Relaxed surfaces of Y3GeS2 (Immm)

Miller indices refer to the conventional cell with roughly a = 4.0 Å, b = 5.6 Å, c = 11.9 Å. A slab's termination, or an adsorbate's site, needn't be the most stable one. Unless it was free, the lattice is the bulk crystal's, which may come from another functional.

A (103) slab (5 Ge, 10 S and 15 Y atoms), relaxed in r2SCAN:
30
Lattice="5.6549 0 0 -2.8275 8.507 0 0 0 26.6648" pbc="T T F"
Ge 2.827 0.015 7.459
S 0 2.837 7.664
S 2.827 5.616 7.651
Y 2.827 2.799 7.841
Y 0 5.675 7.78
Y 2.827 8.491 7.777
Y 0 2.823 10.527
S 2.827 2.8 10.517
Y 2.827 5.646 10.542
Ge 0 5.657 10.512
Y 0 8.473 10.473
S 2.827 8.492 10.494
Ge 0 2.811 13.332
Y 2.827 2.811 13.332
Y 0 5.657 13.342
S 0 8.479 13.298
Y 2.827 8.473 13.323
S 2.827 5.651 13.366
Y 0 2.8 16.138
S 2.827 2.823 16.148
Y 0 8.483 16.123
S 0 5.638 16.171
Y 2.827 5.657 16.192
Ge 2.827 8.473 16.153
Y 2.827 2.824 18.824
Y 0 5.639 18.888
Y 2.827 8.455 18.884
S 2.827 0.007 19.014
S 0 2.786 19
Ge 2.827 5.608 19.206

A (010) slab (5 Ge, 10 S and 15 Y atoms), relaxed in r2SCAN:
30
Lattice="4.0188 0 0 0 12.005 0 0 0 26.6099" pbc="T T F"
Ge 2.009 6.002 7.531
S 2.009 1.957 7.601
S 2.009 10.048 7.601
Y 0 0 7.811
Y 0 4.024 7.776
Y 0 7.981 7.776
Ge 0 0 10.497
Y 2.009 1.992 10.518
S 0 3.997 10.481
Y 2.009 6.002 10.473
S 0 8.008 10.481
Y 2.009 10.013 10.518
Y 0 0 13.305
S 2.009 1.997 13.305
Y 0 4.014 13.305
Ge 2.009 6.002 13.305
Y 0 7.991 13.305
S 2.009 10.008 13.305
Ge 0 0 16.112
Y 2.009 1.992 16.092
S 0 3.997 16.129
Y 2.009 6.002 16.137
S 0 8.008 16.129
Y 2.009 10.013 16.092
Y 0 0 18.799
Y 0 4.024 18.833
Y 0 7.981 18.833
S 2.009 1.957 19.009
S 2.009 10.048 19.009
Ge 2.009 6.002 19.078

A (105) slab (5 Ge, 10 S and 15 Y atoms), relaxed in r2SCAN:
30
Lattice="5.6549 0 0 -2.8275 11.7035 0 0 0 24.9247" pbc="T T F"
S 2.827 2.231 7.577
Y 0 2.329 7.71
Ge 0 4.998 8.198
Y 2.827 4.853 8.515
S 2.827 7.581 9.09
Y 0 7.532 9.304
S 0 10.255 9.653
Y 2.827 10.228 9.814
Y 2.827 1.325 10.248
Ge 0 1.345 10.274
Y 0 4.113 11.064
S 2.827 4.104 11.137
S 0 6.824 11.898
Y 2.827 6.835 11.869
Y 0 9.607 12.462
Ge 2.827 9.607 12.462
S 2.827 0.687 13.027
Y 0 0.676 13.056
S 0 3.407 13.788
Y 2.827 3.397 13.861
Y 0 6.186 14.677
Ge 2.827 6.166 14.651
Y 2.827 8.986 15.11
S 0 8.96 15.271
Y 0 11.682 15.62
S 2.827 11.633 15.835
Y 0 2.658 16.41
Ge 2.827 2.513 16.727
Y 2.827 5.182 17.215
S 0 5.279 17.347
